Relaxed structures: F-43m ZnSe(100) on I-4 ZnGa2Se4(100)

4 cells of ZnSe(100) on 1 of ZnGa2Se4(100), with [010] along [010]; the film is strained by −2.0% and −3.7% in the plane and +3.3% along its normal. The learned potential PET-MAD placed the film on the substrate, for up to three pairs of terminations. DFT then relaxed up to 6 Å on each side of the interface, with the rest of the substrate held and the rest of the film rigid, and the same atoms of each slab alone.

The interface (14 Ga, 56 Se and 35 Zn atoms), relaxed in r2SCAN+rVV10:
105
Lattice="5.5327 0 0 0 10.8763 0 0 0 53.76" pbc="T T F"
Se 1.448 1.269 6.787
Se 4.108 4.161 6.889
Ga 2.735 2.649 8.136
Zn 0.331 0.429 8.624
Ga 5.198 5.013 8.715
Se 4.11 6.917 9.655
Se 1.465 9.426 9.7
Se 1.405 3.945 9.845
Se 4.124 1.496 9.856
Zn 2.758 5.484 11.167
Ga 0.014 8.172 11.169
Ga 2.786 10.86 11.151
Se 1.337 1.426 12.466
Se 4.229 4.01 12.494
Se 1.437 6.887 12.639
Se 4.061 9.427 12.605
Zn 0 0 13.934
Ga 2.766 2.719 13.934
Ga 0 5.438 13.934
Se 4.096 6.887 15.229
Se 1.472 9.427 15.264
Se 4.204 1.449 15.406
Se 1.295 3.989 15.371
Ga 2.766 0 16.701
Zn 2.766 5.438 16.701
Ga 0 8.157 16.701
Se 1.329 1.449 17.995
Se 4.238 3.989 18.03
Se 4.061 9.427 18.138
Se 1.437 6.887 18.172
Zn 0 0 19.467
Ga 2.766 2.719 19.467
Ga 0 5.438 19.467
Se 4.092 6.882 20.766
Se 1.469 9.432 20.796
Se 4.206 1.445 20.935
Se 1.293 3.988 20.902
Zn 2.745 5.443 22.226
Ga 5.528 8.162 22.232
Ga 2.779 10.868 22.23
Se 1.335 1.452 23.522
Se 4.241 3.997 23.552
Se 1.418 6.872 23.705
Se 4.069 9.434 23.671
Ga 2.8 2.693 24.955
Ga 5.434 5.51 25.001
Zn 0.106 10.793 25.001
Se 4.066 6.904 26.322
Se 1.49 9.402 26.326
Se 4.146 1.331 26.419
Se 1.386 4.089 26.402
Zn 2.853 5.525 27.842
Zn 0.023 8.192 27.758
Zn 2.651 10.796 27.832
Zn 5.503 2.711 27.883
Se 1.375 1.365 29.3
Se 4.138 4.091 29.302
Se 1.371 6.805 29.269
Se 4.145 9.513 29.268
Zn 0.012 5.458 30.739
Zn 2.764 8.161 30.718
Zn 5.508 10.86 30.733
Zn 2.757 2.72 30.752
Se 4.141 1.357 32.189
Se 1.374 4.082 32.191
Se 4.139 6.802 32.185
Se 1.377 9.514 32.184
Zn 2.758 0 33.637
Zn 5.524 2.719 33.637
Zn 2.758 5.438 33.637
Zn 5.524 8.158 33.637
Se 1.375 1.36 35.095
Se 4.141 4.079 35.095
Se 1.375 6.798 35.095
Se 4.141 9.517 35.095
Zn 5.524 0 36.552
Zn 2.758 2.719 36.552
Zn 5.524 5.438 36.552
Zn 2.758 8.158 36.552
Se 4.141 1.36 38.01
Se 1.375 4.079 38.01
Se 4.141 6.798 38.01
Se 1.375 9.517 38.01
Zn 2.758 0 39.468
Zn 5.524 2.719 39.468
Zn 2.758 5.438 39.468
Zn 5.524 8.158 39.468
Se 1.375 1.36 40.925
Se 4.141 4.079 40.925
Se 1.375 6.798 40.925
Se 4.141 9.517 40.925
Zn 0.005 0.013 42.377
Zn 2.742 2.709 42.378
Zn 0.005 5.451 42.377
Zn 2.742 8.147 42.378
Se 4.142 1.362 43.841
Se 4.142 6.8 43.841
Se 1.375 4.081 43.855
Se 1.375 9.519 43.855
Zn 5.199 3.049 45.23
Zn 3.086 5.116 45.23
Zn 5.199 8.487 45.23
Zn 3.086 10.555 45.23
Se 4.135 4.075 46.973
Se 4.135 9.513 46.973

The strained slab of F-43m ZnSe(100) alone (28 Se and 28 Zn atoms), relaxed in r2SCAN+rVV10:
56
Lattice="5.5327 0 0 0 10.8763 0 0 0 34.56" pbc="T T F"
Se 4.14 1.366 6.836
Se 4.141 6.804 6.836
Zn 3.101 0.344 8.6
Zn 5.182 2.384 8.601
Zn 3.102 5.782 8.599
Zn 5.182 7.822 8.601
Se 1.375 1.362 9.978
Se 4.14 4.082 9.995
Se 1.375 6.8 9.978
Se 4.14 9.52 9.995
Zn 2.737 2.737 11.455
Zn 0.013 5.425 11.455
Zn 2.737 8.175 11.455
Zn 0.013 10.863 11.455
Se 4.141 1.361 12.897
Se 1.374 4.08 12.922
Se 4.141 6.799 12.897
Se 1.374 9.518 12.922
Zn 2.758 0 14.364
Zn 5.524 2.719 14.364
Zn 2.758 5.438 14.364
Zn 5.524 8.158 14.364
Se 1.375 1.36 15.821
Se 4.141 4.079 15.821
Se 1.375 6.798 15.821
Se 4.141 9.517 15.821
Zn 5.524 0 17.279
Zn 2.758 2.719 17.279
Zn 5.524 5.438 17.279
Zn 2.758 8.158 17.279
Se 4.141 1.36 18.736
Se 1.375 4.079 18.736
Se 4.141 6.798 18.736
Se 1.375 9.517 18.736
Zn 2.758 0 20.194
Zn 5.524 2.719 20.194
Zn 2.758 5.438 20.194
Zn 5.524 8.158 20.194
Se 1.375 1.36 21.651
Se 4.141 4.079 21.651
Se 1.375 6.798 21.651
Se 4.141 9.517 21.651
Zn 0.005 0.013 23.103
Zn 2.742 2.709 23.104
Zn 0.005 5.451 23.103
Zn 2.742 8.147 23.104
Se 4.142 1.362 24.568
Se 1.375 4.081 24.581
Se 4.142 6.8 24.568
Se 1.375 9.519 24.581
Zn 5.199 3.049 25.957
Zn 3.086 5.116 25.956
Zn 5.199 8.487 25.957
Zn 3.086 10.555 25.956
Se 4.135 4.075 27.699
Se 4.135 9.513 27.699

The interface (14 Ga, 56 Se and 35 Zn atoms), relaxed in r2SCAN+rVV10:
105
Lattice="5.5327 0 0 0 10.8763 0 0 0 53.76" pbc="T T F"
Se 1.448 1.269 6.863
Se 4.108 4.161 6.965
Ga 2.735 2.649 8.211
Zn 0.331 0.429 8.7
Ga 5.198 5.013 8.791
Se 4.11 6.917 9.731
Se 1.465 9.426 9.776
Se 4.124 1.496 9.932
Se 1.405 3.945 9.921
Zn 2.758 5.484 11.243
Ga 0.014 8.172 11.245
Ga 2.786 10.86 11.227
Se 1.337 1.426 12.542
Se 4.229 4.01 12.57
Se 1.437 6.887 12.715
Se 4.061 9.427 12.681
Zn 0 0 14.01
Ga 2.766 2.719 14.01
Ga 0 5.438 14.01
Se 4.096 6.887 15.305
Se 1.472 9.427 15.339
Se 1.295 3.989 15.447
Se 4.204 1.449 15.482
Ga 2.766 0 16.776
Zn 2.766 5.438 16.776
Ga 0 8.157 16.776
Se 1.329 1.449 18.071
Se 4.238 3.989 18.106
Se 1.437 6.887 18.248
Se 4.061 9.427 18.214
Zn 0 0 19.543
Ga 2.766 2.719 19.543
Ga 0 5.438 19.543
Se 4.102 6.91 20.824
Se 1.462 9.412 20.871
Se 4.201 1.429 21.009
Se 1.3 4.012 20.982
Zn 2.758 5.512 22.295
Ga 5.524 8.161 22.321
Ga 2.76 10.843 22.308
Se 1.425 1.507 23.577
Se 4.114 3.964 23.615
Se 1.413 6.913 23.843
Se 4.071 9.419 23.778
Zn 5.274 0.407 24.814
Ga 0.292 5.018 24.789
Ga 2.79 2.669 25.299
Se 4.01 1.17 26.611
Se 1.481 4.194 26.595
Zn 5.398 2.634 28.244
Se 1.442 1.175 29.117
Se 3.942 4.228 29.096
Se 1.528 6.593 29.119
Zn 5.461 8.148 29.064
Se 3.85 9.69 29.133
Zn 5.429 0.048 30.616
Zn 2.684 2.708 30.555
Zn 5.485 5.362 30.603
Zn 2.691 8.139 30.667
Se 4.054 1.378 32.086
Se 1.318 4.034 32.083
Se 4.106 6.766 32.078
Se 1.273 9.508 32.082
Zn 5.455 2.703 33.543
Zn 2.687 5.417 33.53
Zn 2.691 10.865 33.529
Zn 5.454 8.139 33.551
Se 1.305 1.343 34.995
Se 4.072 4.062 34.995
Se 1.305 6.781 34.995
Se 4.072 9.5 34.995
Zn 2.688 2.702 36.453
Zn 5.455 5.421 36.453
Zn 2.688 8.14 36.453
Zn 5.455 10.86 36.453
Se 4.072 1.343 37.91
Se 1.305 4.062 37.91
Se 4.072 6.781 37.91
Se 1.305 9.5 37.91
Zn 5.455 2.702 39.367
Zn 2.688 5.421 39.367
Zn 5.455 8.14 39.367
Zn 2.688 10.86 39.367
Se 1.305 1.343 40.825
Se 4.072 4.062 40.825
Se 1.305 6.781 40.825
Se 4.072 9.5 40.825
Zn 2.688 2.702 42.282
Zn 5.455 5.421 42.282
Zn 2.688 8.14 42.282
Zn 5.455 10.86 42.282
Se 4.077 1.33 43.737
Se 1.297 4.072 43.738
Se 4.077 6.768 43.737
Se 1.297 9.51 43.738
Zn 5.453 2.702 45.204
Zn 2.687 5.421 45.215
Zn 5.453 8.14 45.204
Zn 2.687 10.859 45.215
Se 1.504 1.548 46.717
Se 3.876 3.859 46.717
Se 1.504 6.987 46.717
Se 3.876 9.297 46.717
Zn 5.452 5.428 46.868
Zn 5.452 10.866 46.868

The strained slab of F-43m ZnSe(100) alone (28 Se and 28 Zn atoms), relaxed in r2SCAN+rVV10:
56
Lattice="5.5327 0 0 0 10.8763 0 0 0 32" pbc="T T F"
Zn 5.454 8.142 7.047
Zn 5.455 2.704 7.052
Se 1.502 1.138 7.194
Se 3.874 4.267 7.196
Se 1.502 6.576 7.194
Se 3.874 9.705 7.197
Zn 2.691 2.699 8.697
Zn 5.457 5.419 8.706
Zn 2.69 8.138 8.697
Zn 5.457 10.857 8.707
Se 4.086 1.355 10.176
Se 1.297 4.045 10.174
Se 4.084 6.794 10.176
Se 1.296 9.482 10.176
Zn 5.458 2.699 11.638
Zn 2.691 5.418 11.615
Zn 5.458 8.137 11.638
Zn 2.691 10.856 11.615
Se 1.306 1.338 13.079
Se 4.072 4.057 13.079
Se 1.306 6.776 13.079
Se 4.072 9.495 13.079
Zn 2.689 2.697 14.537
Zn 5.455 5.416 14.537
Zn 2.689 8.135 14.537
Zn 5.455 10.854 14.537
Se 4.072 1.338 15.994
Se 1.306 4.057 15.994
Se 4.072 6.776 15.994
Se 1.306 9.495 15.994
Zn 5.455 2.697 17.452
Zn 2.689 5.416 17.452
Zn 5.455 8.135 17.452
Zn 2.689 10.854 17.452
Se 1.306 1.338 18.909
Se 4.072 4.057 18.909
Se 1.306 6.776 18.909
Se 4.072 9.495 18.909
Zn 2.689 2.697 20.367
Zn 5.455 5.416 20.367
Zn 2.689 8.135 20.367
Zn 5.455 10.854 20.367
Se 4.078 1.325 21.821
Se 1.298 4.067 21.823
Se 4.078 6.763 21.821
Se 1.298 9.505 21.823
Zn 5.453 2.697 23.289
Zn 2.688 5.416 23.299
Zn 5.453 8.135 23.289
Zn 2.688 10.854 23.299
Se 1.504 1.543 24.802
Se 3.877 3.853 24.801
Se 1.504 6.981 24.802
Se 3.877 9.292 24.801
Zn 5.452 5.423 24.953
Zn 5.452 10.861 24.953
